Relaxed structures: Fm-3m NaBr(110) on P3221 SiO2(10-11)

4 cells of NaBr(110) on 3 of SiO2(10-11), with [1-1-2] along [2-1-1-3]; the film is strained by +1.4% and +0.6% in the plane and −0.6% along its normal. The learned potential PET-MAD placed the film on the substrate, for up to three pairs of terminations. DFT then relaxed up to 6 Å on each side of the interface, with the rest of the substrate held and the rest of the film rigid, and the same atoms of each slab alone.

The interface (36 Br, 36 Na, 108 O and 54 Si atoms), relaxed in r2SCAN+rVV10:
234
Lattice="2.437 6.8404 0 -12.185 6.8404 0 0 0 51.84" pbc="T T F"
O -0.618 2.595 6.696
O -7.929 9.435 6.696
O -3.055 9.435 6.696
Si -1.241 3.105 7.989
Si -8.552 9.945 7.989
Si -3.678 9.945 7.989
O -6.097 4.836 8.188
O -1.223 4.836 8.188
O -8.534 11.677 8.188
O -2.802 2.795 8.376
O -10.113 9.635 8.376
O -5.239 9.635 8.376
Si -6.719 5.871 9.151
Si -1.845 5.871 9.151
O -11.034 7.322 9.247
O -6.16 7.322 9.247
O -1.286 7.322 9.247
Si -9.156 12.712 9.151
Si -3.779 2.146 9.438
O -0.416 2.668 9.384
Si -11.091 8.986 9.438
Si -6.216 8.986 9.438
O -7.727 9.509 9.384
O -2.853 9.509 9.384
O -8.015 5.514 9.993
O -3.141 5.514 9.993
O 1.733 5.514 9.993
O -3.243 2.411 10.945
O -10.554 9.251 10.945
O -5.68 9.251 10.945
Si -8.625 5.906 11.467
Si -3.751 5.906 11.467
Si 1.123 5.906 11.467
O -5.261 5.304 11.562
O -0.387 5.304 11.562
O -8.641 7.499 11.57
O -3.767 7.499 11.57
O 1.107 7.499 11.57
O -7.698 12.145 11.562
Si -2.279 1.862 12.096
Si -9.59 8.702 12.096
Si -4.716 8.702 12.096
O -1.33 3.045 12.642
O -7.673 5.252 12.583
O -2.799 5.252 12.583
O -8.641 9.886 12.642
O -3.767 9.886 12.642
O -10.11 12.092 12.583
Si -6.179 4.657 12.768
Si -1.305 4.657 12.768
Si -8.616 11.497 12.768
O -10.51 8.105 13.278
O -5.636 8.105 13.278
O -0.762 8.105 13.278
O -5.636 5.041 14.237
O -0.762 5.041 14.237
O -8.073 11.881 14.237
Si -11.053 8.488 14.746
Si -6.179 8.488 14.746
Si -1.305 8.488 14.746
O -0.345 1.033 14.942
O -3.767 3.26 14.873
O 1.107 3.26 14.873
O -7.656 7.874 14.942
O -2.782 7.874 14.942
O -6.204 10.1 14.873
Si -4.701 4.455 15.418
Si 0.173 4.455 15.418
Si -7.138 11.295 15.418
O -10.093 7.877 15.895
O -5.219 7.877 15.895
O -0.345 7.877 15.895
O -8.641 5.65 15.963
O -3.767 5.65 15.963
O 1.107 5.65 15.963
Si -8.616 7.262 16.09
Si -3.742 7.262 16.09
Si 1.132 7.262 16.09
O -5.636 3.869 16.6
O -0.762 3.869 16.6
O -8.073 10.709 16.6
O -0.762 0.805 17.558
O -8.073 7.645 17.558
O -3.199 7.645 17.558
Si -6.179 4.253 18.068
Si -1.305 4.253 18.068
Si -8.616 11.093 18.068
O -6.204 5.864 18.195
O -1.33 5.864 18.195
O -8.641 12.705 18.195
O -2.782 3.638 18.263
O -10.093 10.478 18.263
O -5.219 10.478 18.263
Si -12.012 7.059 18.74
Si -7.138 7.059 18.74
Si -2.264 7.059 18.74
O -5.219 3.641 19.216
O -0.345 3.641 19.216
O -7.656 10.481 19.216
O -11.078 8.255 19.285
O -6.204 8.255 19.285
O -1.33 8.255 19.285
Si -3.742 3.026 19.411
Si -11.053 9.866 19.411
Si -6.179 9.866 19.411
O -8.073 6.474 19.921
O -3.199 6.474 19.921
O 1.675 6.474 19.921
O -3.199 3.41 20.88
O -10.51 10.25 20.88
O -5.636 10.25 20.88
Si -3.877 6.793 21.326
O -5.277 6.026 21.355
Si -8.615 6.885 21.392
Si 1.125 6.898 21.372
O -1.306 1.661 21.502
O -0.428 6.407 21.542
O -8.617 8.495 21.517
O -10.1 6.299 21.589
O -3.978 8.346 21.672
Si -2.224 2.861 22.054
Si -9.554 9.698 22.07
Si -4.862 9.632 22.159
O -1.219 4.073 22.413
O 2.057 6.234 22.499
O -7.623 6.256 22.521
O -6.272 3.941 22.613
Si -6.192 5.537 22.619
O -2.912 6.125 22.613
O -8.602 10.903 22.562
Si -1.23 5.635 22.697
Si -8.626 12.508 22.735
O -3.123 2.442 23.309
O -10.471 9.154 23.272
O -5.845 9.207 23.353
O -5.318 5.981 23.905
Si -3.752 5.988 24.245
O -0.729 6.015 24.153
O -10.522 6.098 24.184
O 1.375 4.486 24.675
Si -10.959 9.699 24.728
Si -3.486 3.01 24.811
O -3.136 4.62 24.753
O -3.31 7.308 24.918
Si -6.133 9.659 24.915
O -6.159 11.289 24.914
O -0.311 2.527 24.992
O -5.055 2.907 25.061
Si 0.474 5.706 25.236
Si -9.526 5.676 25.386
O 1.351 7.005 25.405
O -7.557 9.14 25.398
O -2.655 2.218 25.899
O -8.597 6.871 25.869
Si -3.424 8.616 25.941
O -10.085 9.056 25.897
O -4.969 9.128 25.858
Si -1.137 1.649 26.131
Si -8.643 8.443 26.402
Br -8.322 11.954 27.15
Br -0.381 5.116 27.175
O -2.873 8.245 27.324
O -0.676 1.648 27.615
O -8.607 8.544 27.961
Na -2.839 6.34 28.292
Na -10.876 8.951 28.489
Br -5.741 7.162 28.617
Br -3.838 3.924 28.711
Na -8.333 6.252 28.673
Na -3.684 9.205 29.096
Na -2.052 1.987 29.467
Na -7.504 8.914 30.123
Br -0.001 3.823 30.52
Br -5.325 10.88 30.525
Br -10.163 7.165 30.657
Na -4.974 5.548 30.812
Br -2.417 7.357 30.831
Na -10.012 12.359 30.965
Br -6.385 7.311 32.647
Br -8.731 10.553 32.638
Na -1.466 5.453 32.693
Br 0.972 7.284 32.704
Na -11.25 8.961 32.727
Br -3.926 3.848 32.804
Na -8.791 5.556 32.757
Na -3.888 8.976 32.758
Na -2.697 2.115 34.788
Br -0.26 3.825 34.788
Na -5.134 5.535 34.788
Br -10.008 7.245 34.788
Br -2.697 7.245 34.788
Na -7.571 8.955 34.788
Br -5.134 10.665 34.788
Na -10.008 12.375 34.788
Br -3.915 3.825 36.858
Na -8.789 5.535 36.858
Na -1.478 5.535 36.858
Br -6.352 7.245 36.858
Br 0.959 7.245 36.858
Na -11.226 8.955 36.858
Na -3.915 8.955 36.858
Br -8.789 10.665 36.858
Na -2.697 2.115 38.928
Br -0.26 3.825 38.928
Na -5.134 5.535 38.928
Br -10.008 7.245 38.928
Br -2.697 7.245 38.928
Na -7.571 8.955 38.928
Br -5.134 10.665 38.928
Na -10.008 12.375 38.928
Br -3.912 3.825 41.013
Na -8.79 5.536 40.967
Na -1.479 5.536 40.967
Br -6.348 7.245 41.013
Br 0.963 7.245 41.013
Na -11.227 8.957 40.967
Na -3.916 8.957 40.967
Br -8.786 10.665 41.013
Br -0.254 3.829 43.037
Br -10.002 7.249 43.037
Br -2.691 7.249 43.037
Br -5.128 10.67 43.037
Na -2.686 2.12 43.164
Na -5.123 5.54 43.164
Na -7.56 8.96 43.164
Na -9.997 12.38 43.164
Na -8.782 5.543 44.948
Na -1.471 5.543 44.948
Na -11.219 8.963 44.948
Na -3.908 8.963 44.948
Br -3.904 3.825 45.169
Br -6.341 7.245 45.169
Br 0.97 7.245 45.169
Br -8.778 10.666 45.169

The strained slab of Fm-3m NaBr(110) alone (36 Br and 36 Na atoms), relaxed in r2SCAN+rVV10:
72
Lattice="2.437 6.8404 0 -12.185 6.8404 0 0 0 30.24" pbc="T T F"
Br -7.297 4.415 6.804
Br 0.011 4.415 6.806
Br -9.741 7.837 6.808
Br -2.423 7.834 6.807
Na -2.423 2.709 7.021
Na -4.862 6.128 7.02
Na -7.301 9.549 7.016
Na -9.738 12.973 7.021
Na -8.52 6.129 8.803
Na -1.207 6.126 8.806
Na -3.651 9.543 8.802
Na -10.957 9.556 8.815
Br -1.209 0.997 8.942
Br -3.647 4.415 8.938
Br -6.083 7.837 8.938
Br -8.519 11.257 8.935
Na -2.435 2.699 11.019
Br -7.301 4.409 10.974
Br 0.014 4.406 10.968
Na -4.868 6.118 11.016
Br -9.735 7.832 10.974
Br -2.428 7.829 10.976
Na -7.298 9.545 11.02
Na -9.738 12.964 11.016
Br -1.209 0.989 13.055
Br -3.646 4.409 13.055
Na -8.52 6.119 13.055
Na -1.209 6.119 13.055
Br -6.083 7.829 13.055
Na -10.957 9.539 13.055
Na -3.646 9.539 13.055
Br -8.52 11.249 13.055
Na -2.427 2.699 15.124
Br -7.301 4.409 15.124
Br 0.01 4.409 15.124
Na -4.864 6.119 15.124
Br -9.738 7.829 15.124
Br -2.427 7.829 15.124
Na -7.301 9.539 15.124
Na -9.738 12.959 15.124
Br -1.209 0.989 17.194
Br -3.646 4.409 17.194
Na -8.52 6.119 17.194
Na -1.209 6.119 17.194
Br -6.083 7.829 17.194
Na -10.957 9.539 17.194
Na -3.646 9.539 17.194
Br -8.52 11.249 17.194
Na -2.428 2.701 19.233
Na -4.865 6.121 19.233
Na -7.302 9.541 19.233
Na -9.739 12.961 19.233
Br -7.298 4.409 19.279
Br 0.013 4.409 19.279
Br -9.735 7.83 19.279
Br -2.424 7.83 19.279
Br -1.203 0.993 21.304
Br -3.64 4.414 21.304
Br -6.077 7.834 21.304
Br -8.514 11.254 21.304
Na -8.509 6.124 21.431
Na -1.198 6.124 21.431
Na -10.946 9.544 21.431
Na -3.635 9.544 21.431
Na -2.42 2.707 23.214
Na -4.857 6.127 23.214
Na -7.294 9.548 23.214
Na -9.731 12.968 23.214
Br -7.29 4.41 23.436
Br 0.021 4.41 23.436
Br -9.727 7.83 23.436
Br -2.416 7.83 23.436

The interface (36 Br, 36 Na, 108 O and 54 Si atoms), relaxed in r2SCAN+rVV10:
234
Lattice="2.437 6.8404 0 -12.185 6.8404 0 0 0 50.4" pbc="T T F"
O -8.968 6.982 6.553
O -4.094 6.982 6.553
O 0.78 6.982 6.553
O -6.568 5.485 6.7
O -1.694 5.485 6.7
O -9.005 12.325 6.7
Si -7.606 6.693 7.163
Si -2.732 6.693 7.163
Si 2.142 6.693 7.163
O -3.172 3.316 7.285
O -10.483 10.157 7.285
O -5.609 10.157 7.285
Si -6.869 4.304 7.743
Si -1.995 4.304 7.743
Si -9.306 11.144 7.743
O -11.675 7.887 7.897
O -6.801 7.887 7.897
O -1.927 7.887 7.897
Si -4.204 2.579 8.291
Si 0.67 2.579 8.291
O -5.615 3.442 8.307
O -0.741 3.442 8.307
Si -6.641 9.419 8.291
O -8.052 10.282 8.307
O -7.765 5.482 8.742
O -2.891 5.482 8.742
O -10.202 12.323 8.742
O -3.419 2.608 9.74
O -10.73 9.449 9.74
O -5.856 9.449 9.74
Si -8.576 5.924 10.132
Si -3.702 5.924 10.132
Si 1.172 5.924 10.132
O -8.772 7.538 10.111
O -3.898 7.538 10.111
O 0.976 7.538 10.111
O -5.158 5.261 10.333
O -0.284 5.261 10.333
O -7.595 12.101 10.333
Si -2.355 1.904 10.75
Si -9.666 8.745 10.75
Si -4.792 8.745 10.75
O -1.33 3.045 11.329
O -7.618 5.372 11.308
O -2.744 5.372 11.308
O -8.641 9.886 11.329
O -3.767 9.886 11.329
O -10.055 12.213 11.308
Si -6.179 4.657 11.456
Si -1.305 4.657 11.456
Si -8.616 11.497 11.456
O -10.51 8.105 11.965
O -5.636 8.105 11.965
O -0.762 8.105 11.965
O -5.636 5.041 12.924
O -0.762 5.041 12.924
O -8.073 11.881 12.924
Si -11.053 8.488 13.434
Si -6.179 8.488 13.434
Si -1.305 8.488 13.434
O -0.345 1.033 13.629
O -3.767 3.26 13.56
O 1.107 3.26 13.56
O -7.656 7.874 13.629
O -2.782 7.874 13.629
O -6.204 10.1 13.56
Si -4.701 4.455 14.105
Si 0.173 4.455 14.105
Si -7.138 11.295 14.105
O -10.093 7.877 14.582
O -5.219 7.877 14.582
O -0.345 7.877 14.582
O -8.641 5.65 14.65
O -3.767 5.65 14.65
O 1.107 5.65 14.65
Si -8.616 7.262 14.777
Si -3.742 7.262 14.777
Si 1.132 7.262 14.777
O -5.636 3.869 15.287
O -0.762 3.869 15.287
O -8.073 10.709 15.287
O -0.762 0.805 16.245
O -8.073 7.645 16.245
O -3.199 7.645 16.245
Si -6.179 4.253 16.755
Si -1.305 4.253 16.755
Si -8.616 11.093 16.755
O -6.204 5.864 16.882
O -1.33 5.864 16.882
O -8.641 12.705 16.882
O -2.782 3.638 16.95
O -10.093 10.478 16.95
O -5.219 10.478 16.95
Si -12.012 7.059 17.427
Si -7.138 7.059 17.427
Si -2.264 7.059 17.427
O -5.219 3.641 17.904
O -0.345 3.641 17.904
O -7.656 10.481 17.904
O -11.078 8.255 17.972
O -6.204 8.255 17.972
O -1.33 8.255 17.972
Si -3.742 3.026 18.099
Si -11.053 9.866 18.099
Si -6.179 9.866 18.099
O -8.073 6.474 18.609
O -3.199 6.474 18.609
O 1.675 6.474 18.609
O -3.199 3.41 19.567
O -10.51 10.25 19.567
O -5.636 10.25 19.567
Si -8.642 6.687 20.116
Si -3.727 6.776 20.107
Si 1.164 6.849 20.071
O -10.011 5.832 20.233
O -0.301 6.187 20.155
O -1.313 1.624 20.276
O -5.12 6.013 20.349
O -3.908 8.37 20.257
O -8.987 8.243 20.424
Si -2.243 2.867 20.748
Si -4.816 9.583 20.788
Si -9.826 9.548 20.859
O -7.564 6.198 21.219
O 2.153 6.173 21.151
O -2.667 6.295 21.232
O -6.277 3.878 21.355
O -1.323 4.062 21.365
Si -1.188 5.691 21.407
O -8.813 10.655 21.444
Si -8.62 12.262 21.4
Si -6.138 5.48 21.497
O -3.258 2.264 21.86
O -5.829 9.018 21.936
O -10.949 9.177 21.984
O -0.408 6.3 22.706
O -8.077 12.713 22.831
O -5.566 5.744 22.972
Si -3.735 2.638 23.349
Si -6.277 9.409 23.443
O -0.594 1.054 23.45
Si 0.623 2.147 23.466
O -3.428 4.189 23.607
O -2.875 9.257 23.644
O -6.197 10.989 23.614
Si 0.415 7.172 23.805
O -7.811 9.015 23.804
O -3.44 6.752 23.988
O 0.105 3.551 24.113
Si -4.421 5.429 24.104
Si -7.159 12.217 24.095
O -8.473 6.564 24.201
O -0.506 8.424 24.33
O -10.366 8.45 24.449
Si -3.733 8.219 24.517
O -5.289 8.647 24.502
Si -8.803 8.054 24.607
O 0.709 6.062 24.965
Si -0.04 4.621 25.343
O -8.021 12.041 25.39
O -4.885 5.163 25.564
O -1.376 4.775 26.117
Na -9.509 13.371 26.328
Na -3.324 3.769 26.416
Br -3.018 8.233 26.663
Br -8.356 8.078 26.81
Br -10.748 10.729 26.936
Na -7.56 10.732 27.035
Na -5.481 6.259 27.305
Br -7.451 4.382 27.615
Na -1.105 5.691 28.295
Br -1.09 0.904 28.757
Br -3.659 4.465 29.181
Br -6.088 7.837 29.548
Na -10.98 9.484 29.518
Na -3.747 9.616 29.489
Na -8.44 6.035 29.611
Br -8.516 11.279 29.583
Na -2.464 2.696 31.232
Br -0.089 4.431 31.257
Br -2.358 7.84 31.3
Na -9.881 13.018 31.325
Na -4.762 6.125 31.412
Br -9.783 7.818 31.423
Na -7.267 9.563 31.489
Br -7.241 4.425 31.584
Br -1.209 0.996 33.487
Br -3.646 4.416 33.487
Na -8.52 6.126 33.487
Na -1.209 6.126 33.487
Br -6.083 7.836 33.487
Na -10.957 9.546 33.487
Na -3.646 9.546 33.487
Br -8.52 11.256 33.487
Na -2.427 2.706 35.557
Br -7.301 4.416 35.557
Br 0.01 4.416 35.557
Na -4.864 6.126 35.557
Br -9.738 7.836 35.557
Br -2.427 7.836 35.557
Na -7.301 9.546 35.557
Na -9.738 12.966 35.557
Br -1.209 0.996 37.626
Br -3.646 4.416 37.626
Na -8.52 6.126 37.626
Na -1.209 6.126 37.626
Br -6.083 7.836 37.626
Na -10.957 9.546 37.626
Na -3.646 9.546 37.626
Br -8.52 11.256 37.626
Na -2.428 2.707 39.665
Br -7.298 4.416 39.711
Br 0.013 4.416 39.711
Na -4.865 6.128 39.665
Br -9.735 7.836 39.711
Br -2.424 7.836 39.711
Na -7.302 9.548 39.665
Na -9.739 12.968 39.665
Br -1.203 1 41.736
Br -3.64 4.42 41.736
Br -6.077 7.841 41.736
Br -8.514 11.261 41.736
Na -8.509 6.131 41.863
Na -1.198 6.131 41.863
Na -10.946 9.551 41.863
Na -3.635 9.551 41.863
Na -2.42 2.714 43.647
Na -4.857 6.134 43.647
Na -7.294 9.554 43.647
Na -9.731 12.975 43.647
Br -7.29 4.417 43.868
Br 0.021 4.417 43.868
Br -9.727 7.837 43.868
Br -2.416 7.837 43.868
